Relaxed structures from a DFT study of H at the (11-21)[1-100] symmetric tilt grain boundary in hcp Ru

They can include metastable forms and reference structures, such as a clean host or a free molecule. Learned potentials proposed many of the starting structures, and made any amorphous part.

A slab (HRu160, net moment 4 μB), relaxed in r2SCAN with the first 28 atoms held:
161
Lattice="9.3673 0 0 -4.6836 8.9433 0 0 0 37.85" pbc="T T F"
Ru 1.324 0.808 16.659
Ru 6.008 0.808 16.659
Ru -1.018 5.279 16.659
Ru 3.666 5.279 16.659
Ru -0.171 2.824 17.26
Ru 4.512 2.824 17.26
Ru -2.513 7.295 17.26
Ru 2.17 7.295 17.26
Ru 3.639 0.375 17.881
Ru 8.323 0.375 17.881
Ru 1.298 4.847 17.881
Ru 5.981 4.847 17.881
Ru 2.342 2.521 18.608
Ru 7.025 2.521 18.608
Ru 0 6.993 18.608
Ru 4.683 6.993 18.608
Ru 1.017 0.392 19.326
Ru 5.701 0.392 19.326
Ru -1.324 4.863 19.326
Ru 3.359 4.863 19.326
Ru 0.151 2.844 19.934
Ru 4.834 2.844 19.934
Ru -2.191 7.316 19.934
Ru 2.492 7.316 19.934
Ru 3.34 0.829 20.549
Ru 8.024 0.829 20.549
Ru 0.998 5.301 20.549
Ru 5.682 5.301 20.549
Ru 1.373 4.048 6.497
Ru 6.057 4.047 6.497
Ru -0.969 8.519 6.497
Ru 3.716 8.52 6.497
Ru 2.156 1.637 7.053
Ru 6.84 1.637 7.053
Ru -0.186 6.109 7.053
Ru 4.498 6.109 7.053
Ru -0.954 3.683 7.612
Ru 3.73 3.683 7.612
Ru -3.296 8.154 7.612
Ru 1.388 8.154 7.612
Ru -0.179 1.22 8.223
Ru 4.505 1.22 8.223
Ru -2.521 5.691 8.223
Ru 2.163 5.691 8.223
Ru 1.352 3.259 8.921
Ru 6.036 3.259 8.921
Ru -0.989 7.731 8.921
Ru 3.694 7.731 8.921
Ru 2.14 0.817 9.546
Ru 6.824 0.817 9.546
Ru -0.201 5.289 9.546
Ru 4.482 5.289 9.546
Ru -0.976 2.84 10.2
Ru 3.708 2.84 10.2
Ru -3.318 7.312 10.2
Ru 1.366 7.312 10.2
Ru -0.197 0.406 10.84
Ru 4.486 0.406 10.84
Ru -2.539 4.878 10.84
Ru 2.144 4.878 10.84
Ru 1.364 2.434 11.5
Ru 6.047 2.434 11.5
Ru -0.978 6.905 11.5
Ru 3.705 6.905 11.5
Ru -0.194 4.467 12.13
Ru 4.49 4.467 12.13
Ru -2.536 8.939 12.13
Ru 2.148 8.939 12.13
Ru -0.981 2.031 12.766
Ru 3.703 2.031 12.766
Ru -3.323 6.503 12.766
Ru 1.361 6.503 12.766
Ru 2.146 4.063 13.412
Ru 6.83 4.063 13.412
Ru -0.196 8.534 13.412
Ru 4.488 8.534 13.412
Ru 1.364 1.619 14.065
Ru 6.048 1.619 14.065
Ru -0.978 6.091 14.065
Ru 3.706 6.091 14.065
Ru -0.199 3.651 14.716
Ru 4.484 3.651 14.716
Ru -2.541 8.122 14.716
Ru 2.142 8.122 14.716
Ru 3.701 1.198 15.355
Ru 8.385 1.198 15.354
Ru 1.359 5.67 15.354
Ru 6.043 5.67 15.354
Ru 2.178 3.226 15.995
Ru 6.861 3.226 15.995
Ru -0.164 7.698 15.995
Ru 4.519 7.698 15.995
Ru 2.49 3.248 21.212
Ru 7.174 3.247 21.212
Ru 0.148 7.719 21.213
Ru 4.832 7.719 21.213
Ru 0.962 1.221 21.85
Ru -1.38 5.693 21.85
Ru 5.645 1.221 21.851
Ru 3.303 5.693 21.85
Ru 0.177 3.672 22.487
Ru 4.861 3.672 22.487
Ru -2.165 8.144 22.487
Ru 2.519 8.144 22.487
Ru 3.298 1.64 23.142
Ru 7.982 1.639 23.141
Ru 0.956 6.112 23.143
Ru 5.64 6.112 23.141
Ru 2.517 4.081 23.789
Ru 7.201 4.08 23.789
Ru 0.174 8.553 23.79
Ru 4.859 8.553 23.789
Ru 0.957 2.052 24.435
Ru 5.641 2.053 24.436
Ru -1.384 6.524 24.434
Ru 3.3 6.524 24.435
Ru 2.515 0.019 25.077
Ru 7.199 0.02 25.075
Ru 0.173 4.49 25.076
Ru 4.857 4.492 25.076
Ru 3.299 2.456 25.717
Ru 7.983 2.455 25.717
Ru 0.958 6.927 25.711
Ru 5.641 6.928 25.715
Ru -2.166 4.894 26.35
Ru 0.177 0.423 26.353
Ru 4.858 0.424 26.354
Ru 2.519 4.895 26.352
Ru 0.956 2.867 27.009
Ru 5.637 2.868 27.011
Ru -1.386 7.342 27.011
Ru 3.297 7.342 27.01
Ru 2.521 0.83 27.65
Ru 0.179 5.301 27.649
Ru 4.864 5.3 27.65
Ru 7.2 0.829 27.651
Ru -1.393 3.275 28.306
Ru 3.298 3.277 28.304
Ru 0.953 7.745 28.296
Ru -3.73 7.754 28.305
Ru 0.16 1.252 28.927
Ru -2.179 5.723 28.926
Ru 2.502 5.722 28.93
Ru 4.858 1.242 28.952
Ru 0.975 3.682 29.625
Ru 5.66 3.693 29.615
Ru -1.374 8.15 29.622
Ru 3.312 8.154 29.615
Ru 2.541 1.67 30.235
Ru 7.22 1.679 30.229
Ru 0.2 6.148 30.219
Ru 4.888 6.146 30.234
Ru -1.373 4.097 30.792
Ru 3.302 4.096 30.794
Ru 0.96 8.542 30.831
Ru -3.724 8.576 30.795
Ru 0.191 2.044 31.357
Ru 4.83 2.063 31.36
Ru -2.157 6.503 31.351
Ru 2.54 6.522 31.361
H 5.46 0.696 32.286

A slab (HRu160, net moment 3 μB), relaxed in r2SCAN with the first 28 atoms held:
161
Lattice="9.3673 0 0 -4.6836 8.9433 0 0 0 37.85" pbc="T T F"
Ru 1.324 0.808 16.659
Ru 6.008 0.808 16.659
Ru -1.018 5.279 16.659
Ru 3.666 5.279 16.659
Ru -0.171 2.824 17.26
Ru 4.512 2.824 17.26
Ru -2.513 7.295 17.26
Ru 2.17 7.295 17.26
Ru 3.639 0.375 17.881
Ru 8.323 0.375 17.881
Ru 1.298 4.847 17.881
Ru 5.981 4.847 17.881
Ru 2.342 2.521 18.608
Ru 7.025 2.521 18.608
Ru 0 6.993 18.608
Ru 4.683 6.993 18.608
Ru 1.017 0.392 19.326
Ru 5.701 0.392 19.326
Ru -1.324 4.863 19.326
Ru 3.359 4.863 19.326
Ru 0.151 2.844 19.934
Ru 4.834 2.844 19.934
Ru -2.191 7.316 19.934
Ru 2.492 7.316 19.934
Ru 3.34 0.829 20.549
Ru 8.024 0.829 20.549
Ru 0.998 5.301 20.549
Ru 5.682 5.301 20.549
H 2.839 0.858 5.543
Ru 1.362 4.035 6.484
Ru 6.066 4.052 6.493
Ru -0.943 8.537 6.465
Ru 3.702 8.509 6.499
Ru 2.152 1.614 7.025
Ru 6.834 1.637 7.053
Ru -0.18 6.111 7.065
Ru 4.498 6.099 7.056
Ru -0.959 3.671 7.615
Ru 3.736 3.682 7.618
Ru -3.307 8.145 7.635
Ru 1.384 8.147 7.614
Ru -0.18 1.217 8.223
Ru 4.507 1.212 8.233
Ru -2.519 5.694 8.228
Ru 2.163 5.687 8.22
Ru 1.353 3.256 8.917
Ru 6.034 3.257 8.922
Ru -0.995 7.717 8.927
Ru 3.696 7.73 8.921
Ru 6.826 0.816 9.542
Ru -0.201 5.29 9.547
Ru 4.48 5.282 9.547
Ru 2.139 0.823 9.553
Ru -0.976 2.84 10.199
Ru 3.708 2.835 10.2
Ru -3.318 7.313 10.192
Ru 1.366 7.31 10.199
Ru -0.197 0.407 10.841
Ru 4.486 0.406 10.836
Ru -2.54 4.878 10.84
Ru 2.147 4.88 10.843
Ru 1.362 2.436 11.497
Ru 6.048 2.434 11.5
Ru -0.978 6.908 11.498
Ru 3.706 6.906 11.501
Ru -0.194 4.468 12.13
Ru 4.49 4.467 12.13
Ru -2.536 8.938 12.126
Ru 2.147 8.939 12.13
Ru -0.981 2.03 12.767
Ru 3.704 2.031 12.767
Ru -3.322 6.502 12.769
Ru 1.361 6.503 12.767
Ru 2.145 4.062 13.411
Ru 6.83 4.062 13.412
Ru -0.196 8.533 13.413
Ru 4.488 8.535 13.413
Ru 1.365 1.619 14.065
Ru 6.047 1.619 14.065
Ru -0.979 6.091 14.065
Ru 3.706 6.091 14.065
Ru 4.485 3.65 14.716
Ru -0.199 3.65 14.715
Ru -2.541 8.122 14.715
Ru 2.143 8.122 14.716
Ru 3.701 1.198 15.354
Ru 8.384 1.198 15.354
Ru 1.359 5.67 15.354
Ru 6.043 5.67 15.354
Ru 2.177 3.226 15.995
Ru 6.861 3.226 15.996
Ru -0.164 7.698 15.994
Ru 4.519 7.698 15.995
Ru 2.49 3.248 21.213
Ru 7.174 3.248 21.213
Ru 0.148 7.719 21.213
Ru 4.832 7.719 21.213
Ru 5.645 1.221 21.85
Ru 0.962 1.221 21.85
Ru -1.38 5.693 21.85
Ru 3.303 5.693 21.85
Ru 0.177 3.672 22.487
Ru 4.861 3.672 22.487
Ru -2.165 8.143 22.487
Ru 2.519 8.144 22.487
Ru 3.298 1.64 23.141
Ru 7.982 1.64 23.141
Ru 0.956 6.112 23.141
Ru 5.64 6.111 23.142
Ru 2.517 4.081 23.789
Ru 7.201 4.081 23.789
Ru 0.175 8.552 23.789
Ru 4.859 8.552 23.789
Ru 0.957 2.053 24.435
Ru 5.641 2.053 24.435
Ru -1.385 6.524 24.435
Ru 3.299 6.524 24.435
Ru 2.515 0.02 25.076
Ru 7.198 0.02 25.076
Ru 0.173 4.492 25.076
Ru 4.856 4.492 25.076
Ru 3.3 2.455 25.716
Ru 7.984 2.456 25.716
Ru 0.958 6.927 25.717
Ru 5.642 6.927 25.716
Ru 0.176 0.423 26.352
Ru 4.86 0.423 26.352
Ru -2.165 4.894 26.352
Ru 2.518 4.894 26.352
Ru 0.955 2.869 27.009
Ru 5.639 2.869 27.009
Ru -1.387 7.341 27.009
Ru 3.297 7.341 27.009
Ru 2.52 0.831 27.65
Ru 7.203 0.831 27.65
Ru 0.178 5.302 27.65
Ru 4.861 5.302 27.65
Ru -1.389 3.279 28.305
Ru 3.295 3.279 28.305
Ru -3.731 7.751 28.304
Ru 0.953 7.751 28.305
Ru 0.164 1.25 28.927
Ru 4.847 1.25 28.927
Ru -2.178 5.721 28.927
Ru 2.505 5.721 28.927
Ru 0.974 3.681 29.625
Ru 5.658 3.681 29.625
Ru -1.368 8.153 29.625
Ru 3.316 8.153 29.625
Ru 2.541 1.672 30.237
Ru 7.225 1.672 30.237
Ru 0.2 6.144 30.236
Ru 4.883 6.144 30.237
Ru -1.375 4.098 30.796
Ru 3.308 4.098 30.796
Ru -3.717 8.571 30.796
Ru 0.967 8.57 30.796
Ru 0.185 2.038 31.352
Ru 4.869 2.038 31.352
Ru -2.157 6.51 31.352
Ru 2.527 6.51 31.352

A slab (HRu159, net moment 3.8 μB), relaxed in r2SCAN with the first 28 atoms held:
160
Lattice="9.3673 0 0 -4.6836 8.9433 0 0 0 37.85" pbc="T T F"
Ru 1.324 0.808 16.659
Ru 6.008 0.808 16.659
Ru -1.018 5.279 16.659
Ru 3.666 5.279 16.659
Ru -0.171 2.824 17.26
Ru 4.512 2.824 17.26
Ru -2.513 7.295 17.26
Ru 2.17 7.295 17.26
Ru 3.639 0.375 17.881
Ru 8.323 0.375 17.881
Ru 1.298 4.847 17.881
Ru 5.981 4.847 17.881
Ru 2.342 2.521 18.608
Ru 7.025 2.521 18.608
Ru 0 6.993 18.608
Ru 4.683 6.993 18.608
Ru 1.017 0.392 19.326
Ru 5.701 0.392 19.326
Ru -1.324 4.863 19.326
Ru 3.359 4.863 19.326
Ru 0.151 2.844 19.934
Ru 4.834 2.844 19.934
Ru -2.191 7.316 19.934
Ru 2.492 7.316 19.934
Ru 3.34 0.829 20.549
Ru 8.024 0.829 20.549
Ru 0.998 5.301 20.549
Ru 5.682 5.301 20.549
Ru 1.373 4.047 6.497
Ru 6.057 4.047 6.497
Ru -0.969 8.519 6.497
Ru 3.715 8.519 6.497
Ru 2.156 1.637 7.053
Ru 6.84 1.637 7.053
Ru -0.186 6.109 7.053
Ru 4.498 6.109 7.053
Ru -0.954 3.683 7.612
Ru 3.73 3.683 7.612
Ru -3.296 8.154 7.612
Ru 1.388 8.154 7.612
Ru -0.179 1.22 8.223
Ru 4.505 1.22 8.223
Ru -2.521 5.691 8.223
Ru 2.163 5.691 8.223
Ru 1.352 3.259 8.921
Ru 6.036 3.259 8.921
Ru -0.989 7.731 8.921
Ru 3.694 7.731 8.921
Ru 2.14 0.817 9.546
Ru 6.824 0.817 9.546
Ru -0.202 5.289 9.546
Ru 4.482 5.289 9.546
Ru -0.976 2.84 10.2
Ru 3.708 2.84 10.2
Ru -3.318 7.312 10.2
Ru 1.366 7.312 10.2
Ru -0.197 0.406 10.84
Ru 4.486 0.406 10.84
Ru -2.539 4.878 10.84
Ru 2.144 4.878 10.84
Ru 1.364 2.434 11.5
Ru 6.047 2.434 11.5
Ru -0.978 6.905 11.5
Ru 3.705 6.905 11.5
Ru -0.194 4.467 12.13
Ru 4.49 4.467 12.13
Ru -2.536 8.939 12.13
Ru 2.148 8.939 12.13
Ru -0.981 2.031 12.766
Ru 3.703 2.031 12.766
Ru -3.323 6.503 12.766
Ru 1.361 6.503 12.766
Ru 2.146 4.063 13.412
Ru 6.83 4.063 13.412
Ru -0.196 8.534 13.412
Ru 4.488 8.534 13.412
Ru 1.364 1.619 14.065
Ru 6.048 1.619 14.065
Ru -0.978 6.091 14.065
Ru 3.706 6.091 14.065
Ru -0.199 3.651 14.715
Ru 4.484 3.651 14.716
Ru -2.541 8.122 14.716
Ru 2.143 8.122 14.716
Ru 3.701 1.198 15.354
Ru 8.385 1.198 15.355
Ru 1.359 5.67 15.354
Ru 6.043 5.67 15.355
Ru 2.178 3.226 15.995
Ru 6.861 3.226 15.995
Ru -0.164 7.698 15.995
Ru 4.519 7.698 15.995
Ru 2.49 3.248 21.212
Ru 7.173 3.248 21.212
Ru 0.147 7.72 21.212
Ru 4.831 7.719 21.211
Ru 5.645 1.221 21.85
Ru -1.38 5.692 21.85
Ru 3.303 5.693 21.849
Ru 0.962 1.222 21.852
Ru 0.177 3.671 22.487
Ru 4.861 3.671 22.486
Ru -2.164 8.144 22.49
Ru 2.519 8.144 22.488
Ru 3.298 1.64 23.141
Ru 7.982 1.638 23.142
Ru 0.957 6.112 23.14
Ru 5.641 6.113 23.142
Ru 2.517 4.08 23.788
Ru 7.201 4.081 23.786
Ru 0.174 8.552 23.792
Ru 4.859 8.555 23.791
Ru 0.955 2.049 24.44
Ru 5.643 2.052 24.434
Ru -1.383 6.522 24.436
Ru 3.301 6.527 24.434
Ru 2.517 0.018 25.08
Ru 7.198 0.018 25.074
Ru 0.175 4.491 25.077
Ru 4.856 4.492 25.072
Ru 3.301 2.452 25.713
Ru 7.983 2.454 25.709
Ru 0.957 6.928 25.718
Ru 5.642 6.935 25.712
Ru -2.168 4.892 26.347
Ru 2.515 4.898 26.345
Ru 0.18 0.43 26.384
Ru 4.858 0.424 26.351
Ru 0.961 2.868 27.018
Ru 5.634 2.869 27.008
Ru -1.385 7.33 27.015
Ru 3.299 7.341 27.002
Ru 7.198 0.829 27.649
Ru 4.863 5.308 27.643
Ru 2.523 0.839 27.659
Ru 0.182 5.295 27.654
Ru -1.38 3.263 28.278
Ru 3.305 3.29 28.284
Ru -3.732 7.745 28.313
Ru 0.946 7.748 28.311
Ru 0.151 1.246 28.944
Ru -2.172 5.694 28.933
Ru 2.502 5.722 28.921
Ru 4.832 1.253 28.966
Ru 0.961 3.684 29.621
Ru 5.647 3.688 29.602
Ru -1.368 8.127 29.615
Ru 3.313 8.167 29.61
Ru 2.555 1.668 30.219
Ru 7.177 1.665 30.169
Ru 0.198 6.126 30.238
Ru 4.872 6.127 30.22
Ru -1.366 4.074 30.728
Ru 3.292 4.104 30.775
Ru -3.731 8.544 30.793
Ru 0.962 8.542 30.808
Ru 4.885 2.061 31.368
Ru -2.147 6.496 31.36
Ru 2.543 6.512 31.361
H 1.81 0.951 31.669

A slab (HRu160, net moment 0.4 μB), relaxed in r2SCAN with the first 28 atoms held:
161
Lattice="9.3673 0 0 -4.6836 8.9433 0 0 0 37.85" pbc="T T F"
Ru 1.324 0.808 16.659
Ru 6.008 0.808 16.659
Ru -1.018 5.279 16.659
Ru 3.666 5.279 16.659
Ru -0.171 2.824 17.26
Ru 4.512 2.824 17.26
Ru -2.513 7.295 17.26
Ru 2.17 7.295 17.26
Ru 3.639 0.375 17.881
Ru 8.323 0.375 17.881
Ru 1.298 4.847 17.881
Ru 5.981 4.847 17.881
Ru 2.342 2.521 18.608
Ru 7.025 2.521 18.608
Ru 0 6.993 18.608
Ru 4.683 6.993 18.608
Ru 1.017 0.392 19.326
Ru 5.701 0.392 19.326
Ru -1.324 4.863 19.326
Ru 3.359 4.863 19.326
Ru 0.151 2.844 19.934
Ru 4.834 2.844 19.934
Ru -2.191 7.316 19.934
Ru 2.492 7.316 19.934
Ru 3.34 0.829 20.549
Ru 8.024 0.829 20.549
Ru 0.998 5.301 20.549
Ru 5.682 5.301 20.549
Ru 1.372 4.048 6.491
Ru 6.055 4.048 6.491
Ru -0.97 8.52 6.491
Ru 3.714 8.52 6.491
Ru 2.156 1.631 7.056
Ru 6.84 1.631 7.057
Ru -0.186 6.103 7.056
Ru 4.498 6.103 7.056
Ru -0.954 3.68 7.614
Ru 3.73 3.68 7.614
Ru -3.295 8.151 7.614
Ru 1.388 8.152 7.614
Ru -0.177 1.22 8.222
Ru 4.507 1.22 8.222
Ru -2.519 5.691 8.222
Ru 2.165 5.691 8.222
Ru 1.351 3.26 8.921
Ru 6.035 3.26 8.921
Ru -0.99 7.732 8.921
Ru 3.693 7.732 8.921
Ru 2.139 0.818 9.547
Ru 6.823 0.818 9.547
Ru -0.202 5.289 9.547
Ru 4.481 5.289 9.547
Ru -0.976 2.84 10.2
Ru 3.708 2.84 10.2
Ru -3.318 7.312 10.2
Ru 1.366 7.312 10.2
Ru -0.197 0.406 10.841
Ru 4.487 0.406 10.841
Ru -2.538 4.878 10.841
Ru 2.145 4.878 10.841
Ru 1.364 2.434 11.499
Ru 6.047 2.434 11.499
Ru -0.978 6.906 11.499
Ru 3.706 6.906 11.499
Ru -0.194 4.467 12.13
Ru 4.49 4.467 12.13
Ru -2.536 8.939 12.13
Ru 2.148 8.939 12.13
Ru -0.981 2.031 12.766
Ru 3.703 2.031 12.766
Ru -3.322 6.503 12.766
Ru 1.361 6.503 12.766
Ru 2.146 4.063 13.412
Ru 6.83 4.063 13.412
Ru -0.196 8.534 13.412
Ru 4.488 8.534 13.412
Ru 1.364 1.62 14.065
Ru 6.048 1.619 14.065
Ru -0.978 6.091 14.065
Ru 3.706 6.091 14.065
Ru -0.199 3.65 14.716
Ru 4.485 3.651 14.716
Ru -2.541 8.122 14.716
Ru 2.143 8.122 14.716
Ru 3.701 1.198 15.354
Ru 8.385 1.198 15.354
Ru 1.359 5.67 15.354
Ru 6.043 5.67 15.354
Ru 2.177 3.226 15.995
Ru 6.861 3.226 15.995
Ru -0.164 7.698 15.995
Ru 4.519 7.698 15.995
Ru 2.49 3.248 21.212
Ru 7.174 3.247 21.212
Ru 0.148 7.719 21.213
Ru 4.832 7.719 21.212
Ru 0.962 1.221 21.85
Ru 5.645 1.221 21.851
Ru -1.38 5.693 21.85
Ru 3.303 5.693 21.85
Ru 0.177 3.672 22.487
Ru 4.861 3.672 22.487
Ru -2.164 8.144 22.487
Ru 2.519 8.144 22.487
Ru 3.298 1.641 23.142
Ru 7.982 1.639 23.141
Ru 0.956 6.112 23.143
Ru 5.64 6.112 23.141
Ru 2.517 4.081 23.789
Ru 7.202 4.081 23.789
Ru 0.174 8.553 23.79
Ru 4.859 8.553 23.789
Ru 0.957 2.052 24.436
Ru 5.641 2.053 24.436
Ru -1.384 6.524 24.434
Ru 3.3 6.524 24.435
Ru 2.516 0.019 25.077
Ru 7.199 0.02 25.075
Ru 0.173 4.49 25.076
Ru 4.857 4.492 25.076
Ru 3.299 2.456 25.717
Ru 7.984 2.455 25.717
Ru 0.958 6.927 25.712
Ru 5.641 6.928 25.715
Ru 0.177 0.423 26.354
Ru 4.858 0.425 26.354
Ru -2.166 4.895 26.351
Ru 2.519 4.895 26.352
Ru 0.957 2.867 27.009
Ru 5.638 2.869 27.011
Ru -1.384 7.341 27.011
Ru 3.298 7.342 27.01
Ru 7.2 0.829 27.65
Ru 0.18 5.301 27.65
Ru 4.863 5.301 27.649
Ru 2.522 0.83 27.651
Ru -1.394 3.276 28.305
Ru 3.299 3.277 28.304
Ru 0.953 7.746 28.296
Ru -3.73 7.754 28.304
Ru 0.159 1.252 28.928
Ru -2.18 5.723 28.927
Ru 2.503 5.723 28.93
Ru 4.859 1.244 28.952
Ru 0.977 3.682 29.628
Ru 5.66 3.695 29.613
Ru -1.37 8.149 29.623
Ru 3.312 8.155 29.615
Ru 2.544 1.667 30.234
Ru 7.219 1.678 30.226
Ru 0.206 6.145 30.219
Ru 4.882 6.145 30.232
Ru -1.373 4.093 30.789
Ru 3.301 4.095 30.794
Ru 0.96 8.543 30.831
Ru -3.722 8.569 30.791
Ru 0.189 2.042 31.362
Ru 4.832 2.065 31.361
Ru -2.158 6.505 31.358
Ru 2.539 6.522 31.361
H 5.462 0.695 32.284

A slab (HRu160, net moment 0.5 μB), relaxed in r2SCAN with the first 28 atoms held:
161
Lattice="9.3673 0 0 -4.6836 8.9433 0 0 0 37.85" pbc="T T F"
Ru 1.324 0.808 16.659
Ru 6.008 0.808 16.659
Ru -1.018 5.279 16.659
Ru 3.666 5.279 16.659
Ru -0.171 2.824 17.26
Ru 4.512 2.824 17.26
Ru -2.513 7.295 17.26
Ru 2.17 7.295 17.26
Ru 3.639 0.375 17.881
Ru 8.323 0.375 17.881
Ru 1.298 4.847 17.881
Ru 5.981 4.847 17.881
Ru 2.342 2.521 18.608
Ru 7.025 2.521 18.608
Ru 0 6.993 18.608
Ru 4.683 6.993 18.608
Ru 1.017 0.392 19.326
Ru 5.701 0.392 19.326
Ru -1.324 4.863 19.326
Ru 3.359 4.863 19.326
Ru 0.151 2.844 19.934
Ru 4.834 2.844 19.934
Ru -2.191 7.316 19.934
Ru 2.492 7.316 19.934
Ru 3.34 0.829 20.549
Ru 8.024 0.829 20.549
Ru 0.998 5.301 20.549
Ru 5.682 5.301 20.549
H 2.842 0.859 5.541
Ru 1.363 4.035 6.484
Ru 6.066 4.053 6.489
Ru -0.945 8.537 6.465
Ru 3.703 8.511 6.493
Ru 2.152 1.614 7.024
Ru 6.835 1.631 7.056
Ru -0.181 6.109 7.064
Ru 4.498 6.095 7.06
Ru -0.954 3.669 7.617
Ru 3.732 3.683 7.623
Ru -3.303 8.142 7.635
Ru 1.38 8.147 7.616
Ru -0.176 1.216 8.223
Ru 4.505 1.212 8.231
Ru -2.516 5.694 8.226
Ru 2.162 5.688 8.222
Ru 1.353 3.258 8.916
Ru 6.031 3.257 8.919
Ru -0.994 7.718 8.928
Ru 3.695 7.73 8.921
Ru 6.826 0.817 9.542
Ru -0.2 5.29 9.547
Ru 4.479 5.283 9.548
Ru 2.139 0.823 9.554
Ru -0.976 2.839 10.198
Ru 3.708 2.836 10.2
Ru -3.318 7.312 10.191
Ru 1.366 7.311 10.2
Ru -0.197 0.407 10.841
Ru 4.486 0.406 10.836
Ru -2.54 4.877 10.84
Ru 2.147 4.88 10.843
Ru 1.362 2.436 11.498
Ru 6.048 2.435 11.499
Ru -0.978 6.908 11.498
Ru 3.706 6.906 11.5
Ru -0.195 4.468 12.13
Ru 4.49 4.467 12.13
Ru -2.536 8.938 12.126
Ru 2.147 8.939 12.13
Ru -0.981 2.03 12.767
Ru 3.703 2.031 12.767
Ru -3.322 6.502 12.769
Ru 1.361 6.503 12.767
Ru 2.145 4.062 13.412
Ru 6.83 4.062 13.412
Ru -0.196 8.534 13.413
Ru 4.488 8.534 13.412
Ru 1.365 1.619 14.065
Ru 6.048 1.619 14.065
Ru -0.979 6.091 14.065
Ru 3.706 6.091 14.065
Ru 4.485 3.65 14.716
Ru -0.199 3.65 14.715
Ru -2.541 8.122 14.715
Ru 2.143 8.122 14.716
Ru 3.701 1.198 15.354
Ru 8.385 1.198 15.354
Ru 1.359 5.67 15.354
Ru 6.043 5.67 15.353
Ru 2.177 3.227 15.995
Ru 6.861 3.226 15.995
Ru -0.164 7.698 15.994
Ru 4.519 7.698 15.995
Ru 2.49 3.248 21.213
Ru 7.174 3.248 21.213
Ru 0.148 7.719 21.213
Ru 4.832 7.719 21.213
Ru 5.645 1.221 21.85
Ru 0.962 1.221 21.85
Ru -1.38 5.693 21.85
Ru 3.303 5.693 21.85
Ru 0.177 3.672 22.487
Ru 4.861 3.672 22.487
Ru -2.165 8.143 22.487
Ru 2.519 8.144 22.487
Ru 3.298 1.64 23.141
Ru 7.982 1.64 23.141
Ru 0.957 6.112 23.141
Ru 5.64 6.111 23.141
Ru 2.517 4.081 23.789
Ru 7.201 4.081 23.789
Ru 0.176 8.553 23.789
Ru 4.859 8.552 23.789
Ru 0.957 2.053 24.435
Ru 5.641 2.053 24.435
Ru -1.385 6.524 24.436
Ru 3.299 6.524 24.435
Ru 2.515 0.02 25.076
Ru 7.199 0.02 25.076
Ru 0.173 4.492 25.076
Ru 4.857 4.492 25.076
Ru 3.3 2.456 25.716
Ru 7.984 2.456 25.716
Ru 0.958 6.927 25.716
Ru 5.642 6.927 25.716
Ru 0.177 0.423 26.352
Ru 4.86 0.423 26.352
Ru -2.165 4.895 26.352
Ru 2.518 4.895 26.352
Ru 0.956 2.869 27.009
Ru 5.639 2.869 27.009
Ru -1.386 7.34 27.009
Ru 3.298 7.34 27.009
Ru 2.519 0.831 27.651
Ru 7.203 0.831 27.651
Ru 0.178 5.302 27.65
Ru 4.861 5.302 27.651
Ru -1.39 3.28 28.304
Ru 3.294 3.28 28.304
Ru -3.732 7.751 28.304
Ru 0.952 7.751 28.304
Ru 0.163 1.251 28.928
Ru 4.846 1.251 28.927
Ru -2.179 5.722 28.928
Ru 2.504 5.722 28.927
Ru 0.976 3.681 29.626
Ru 5.66 3.681 29.626
Ru -1.366 8.153 29.626
Ru 3.318 8.153 29.626
Ru 2.541 1.669 30.234
Ru 7.225 1.669 30.234
Ru 0.2 6.141 30.234
Ru 4.883 6.141 30.234
Ru -1.375 4.093 30.793
Ru 3.308 4.093 30.793
Ru -3.717 8.565 30.793
Ru 0.967 8.565 30.793
Ru 0.183 2.039 31.359
Ru 4.867 2.039 31.359
Ru -2.159 6.511 31.359
Ru 2.525 6.511 31.359
